Relaxed surfaces of K3Au2In5 (Ibam)

Miller indices refer to the conventional cell with roughly a = 12.3 Å, b = 14.4 Å, c = 7.1 Å. A slab's termination, or an adsorbate's site, needn't be the most stable one. Unless it was free, the lattice is the bulk crystal's, which may come from another functional.

A (110) slab (8 Au, 20 In and 12 K atoms), relaxed in r2SCAN:
40
Lattice="6.9455 0 0 3.4728 9.3817 0 0 0 34.1077" pbc="T T F"
K 6.942 2.17 7.516
Au 3.472 2.548 8.501
K 3.47 5.948 9.007
In 6.942 5.422 9.712
In 1.636 2.928 10.477
In 5.305 2.929 10.479
Au 6.942 0.688 10.699
K 6.944 8.995 10.959
In 3.471 7.805 12.161
In 5.346 5.495 12.369
In 8.54 5.494 12.366
In 3.469 3.112 12.846
K 6.942 1.997 13.662
Au 3.475 0.8 14.246
In 5.228 8.027 14.653
In 8.665 8.027 14.655
In 6.946 5.526 14.923
K 3.474 4.899 15.94
Au 3.476 8.038 16.837
K 1.785 1.423 17.049
K 5.16 1.413 17.059
Au 6.942 4.181 17.271
K 6.945 7.319 18.167
In 3.472 6.693 19.185
In 1.753 4.192 19.453
In 5.19 4.191 19.455
Au 3.47 2.037 19.861
K 6.949 0.839 20.446
In 6.95 9.106 21.262
In 5.072 6.723 21.739
In 8.824 6.724 21.742
In 6.947 4.413 21.946
K 3.475 3.223 23.149
Au 6.949 2.149 23.408
In 5.114 9.289 23.629
In 8.783 9.29 23.631
In 3.476 6.796 24.395
K 6.948 6.27 25.101
Au 3.474 0.289 25.607
K 6.949 0.667 26.592

A (110) slab (8 Au, 20 In and 12 K atoms), relaxed in r2SCAN with the first 20 atoms held:
40
Lattice="6.9455 0 0 3.4728 9.3817 0 0 0 33.138" pbc="T T F"
In 6.946 9.243 12.34
In 5.209 6.818 12.585
In 8.682 6.818 12.585
In 6.946 4.394 12.829
K 3.473 3.443 13.662
Au 6.946 2.247 14.473
In 1.736 0.082 14.856
In 5.209 0.082 14.856
In 3.473 6.943 15.018
K 6.946 6.264 16.084
Au 3.473 0.031 17.054
K 1.736 2.837 17.222
K 5.209 2.837 17.222
Au 3.473 5.642 17.389
K 3.473 8.791 18.359
In 6.946 8.111 19.425
In 5.209 5.591 19.587
In 8.682 5.591 19.587
Au 6.946 3.426 19.97
K 3.473 2.23 20.781
K 1.784 1.881 7.663
K 5.161 1.881 7.663
Au 3.473 8.637 8.252
Au 6.946 4.389 8.423
K 6.946 7.578 9.147
In 3.473 6.679 10.137
In 1.845 4.18 10.405
In 5.1 4.18 10.405
Au 3.473 1.927 10.599
K 6.946 0.823 11.363
In 6.946 1.198 21.441
In 5.28 8.269 21.931
In 8.611 8.269 21.931
In 3.473 5.835 22.066
K 6.946 4.902 23.129
Au 3.473 3.616 23.675
In 1.584 1.61 24.096
In 5.362 1.61 24.096
In 6.946 8.669 24.472
K 3.473 7.602 25.259

A (021) slab (20 Au, 50 In and 30 K atoms), relaxed in r2SCAN:
100
Lattice="12.2237 0 0 0 19.8898 0 0 0 26.1425" pbc="T T F"
K 2.556 6.211 6.554
K 3.556 16.156 6.554
K 8.703 8.864 7.885
K 9.633 18.809 7.885
In 0.018 1.475 8.036
In 4.584 3.592 8.032
Au 2.055 9.27 8.024
In 6.094 11.42 8.036
In 1.528 13.537 8.032
Au 4.057 19.215 8.024
In 6.074 6.121 8.109
In 4.723 8.785 8.109
In 0.037 16.066 8.109
In 1.389 18.73 8.109
In 6.121 1.127 8.153
K 9.21 3.631 8.177
In 12.215 11.072 8.153
K 9.125 13.576 8.177
Au 1.924 3.435 8.48
Au 4.188 13.38 8.48
K 12.1 8.116 10.194
K 6.235 18.061 10.194
Au 7.897 1.328 10.255
Au 10.439 11.272 10.255
In 7.917 6.109 10.442
In 10.418 16.054 10.442
In 10.568 0.998 10.628
K 3.043 1.117 10.602
In 0.124 3.499 10.59
In 6.213 3.589 10.576
In 7.768 10.943 10.628
K 3.069 11.062 10.602
In 5.988 13.444 10.59
In 12.123 13.534 10.576
K 3.103 5.964 10.666
In 6.097 8.457 10.706
K 3.009 15.909 10.666
In 0.015 18.402 10.706
Au 10.48 5.49 10.92
Au 7.855 15.435 10.92
Au 4.509 3.847 12.825
Au 1.603 13.792 12.825
In 6.186 6.067 13.023
In 4.255 8.508 13.01
In 12.15 16.012 13.023
In 1.857 18.453 13.01
In 0.062 0.969 13.071
K 6.107 0.969 13.071
In 1.857 3.375 13.133
K 9.155 3.456 13.083
In 12.15 5.817 13.119
K 9.181 8.427 13.059
K 0.005 10.914 13.071
In 6.05 10.914 13.071
In 4.255 13.32 13.133
K 9.181 13.401 13.083
In 6.186 15.762 13.119
K 9.155 18.372 13.059
Au 1.603 8.036 13.317
Au 4.509 17.981 13.317
Au 7.855 6.394 15.222
Au 10.48 16.339 15.222
In 0.015 3.426 15.436
In 6.097 13.371 15.436
K 3.043 0.822 15.54
In 10.568 0.94 15.515
K 3.009 5.92 15.477
K 3.069 10.767 15.54
In 7.768 10.885 15.515
K 3.103 15.865 15.477
In 12.123 8.294 15.567
In 5.988 8.385 15.553
In 6.213 18.239 15.567
In 0.124 18.33 15.553
In 10.418 5.774 15.701
In 7.917 15.719 15.701
Au 7.897 0.611 15.888
K 6.235 3.767 15.948
Au 10.439 10.556 15.888
K 12.1 13.712 15.948
Au 4.188 8.449 17.662
Au 1.924 18.393 17.662
In 6.121 0.811 17.989
In 1.389 3.099 18.033
In 0.037 5.762 18.033
K 9.125 8.253 17.965
In 12.215 10.756 17.989
In 4.723 13.044 18.033
In 6.074 15.707 18.033
K 9.21 18.198 17.965
In 0.018 0.464 18.106
Au 4.057 2.613 18.118
In 1.528 8.292 18.111
In 6.094 10.408 18.106
Au 2.055 12.558 18.118
In 4.584 18.237 18.111
K 9.633 3.019 18.257
K 8.703 12.964 18.257
K 3.556 5.673 19.589
K 2.556 15.618 19.589

A (101) slab (8 Au, 20 In and 12 K atoms), relaxed in r2SCAN with the first 20 atoms held:
40
Lattice="10.0038 0 0 -0.1245 10.003 0 0 0 25.9572" pbc="T T F"
Au 8.245 1.404 10.799
In 3.617 6.053 10.831
K 6.9 4.341 11.449
In 5.612 0.72 11.469
In 3.131 3.171 11.469
In 0.65 5.621 11.469
K 8.071 8.172 11.469
K 1.884 9.391 11.488
In 0.255 2.649 12.107
Au 4.837 8.082 12.138
Au 0.096 7.041 13.819
In 4.802 2.471 13.85
K 8.161 0.78 14.508
In 1.926 1.95 14.488
In 9.448 4.4 14.488
K 3.049 5.733 14.469
K 6.865 6.951 14.488
In 4.282 9.503 14.488
In 1.316 9.07 15.126
Au 6.816 3.716 15.158
K 9.127 8.735 7.299
In 6.875 4.512 8.095
In 3.896 4.395 8.336
Au 2.223 9.292 8.34
In 6.808 1.528 8.436
K 5.209 8.043 8.372
K 0.444 2.858 8.457
In 1.65 6.594 8.549
In 3.86 1.499 8.945
Au 9.014 5.843 9.139
Au 5.922 9.281 16.818
In 1.197 3.622 17.012
In 3.283 8.529 17.408
K 4.613 2.263 17.5
In 8.253 3.593 17.521
In 1.161 0.726 17.621
Au 2.709 5.831 17.617
K 9.727 7.08 17.585
In 8.186 0.609 17.863
K 5.809 6.389 18.658

A (011) slab (8 Au, 20 In and 12 K atoms), relaxed in r2SCAN with the first 15 atoms held:
40
Lattice="10.0038 0 0 -2.5356 9.6771 0 0 0 27.3389" pbc="T T F"
K 8.195 1.396 11.725
In 1.926 6.234 11.725
Au 4.961 1.743 12.304
K 8.161 5.332 12.47
In 1.206 9.019 12.549
In 4.407 4.319 13.254
In -1.761 9.079 13.317
In 1.44 4.379 14.022
K 4.489 8.066 14.101
Au 0.22 1.978 14.267
K 6.99 2.326 14.846
In 0.72 7.164 14.846
Au 5.834 5.366 15.425
K 3.173 1.361 15.591
In 7.847 7.155 15.67
K 0.329 2.825 7.178
In 3.948 2.722 7.839
K 6.867 6.587 8.059
Au 2.39 0.599 8.409
In 3.145 5.449 8.572
In 0.32 5.679 9.313
K 2.847 9.157 9.294
Au 8.213 3.99 9.535
In 5.604 3.427 10.15
In -0.704 8.37 10.237
In 4.753 6.281 10.896
K 1.91 2.454 11.075
Au 6.741 8.04 11.23
In 9.611 0.2 16.339
In 3.234 5.108 16.388
K -0.521 4.251 17.064
In 2.41 7.918 17.118
Au 4.415 9.661 17.138
In -0.41 7.834 18.137
Au 2.391 3.364 18.357
K 5.769 6.905 18.628
In 1.237 0.928 18.725
In 8.37 1.429 18.975
In 1.89 5.919 19.389
K 4.74 1.176 19.53
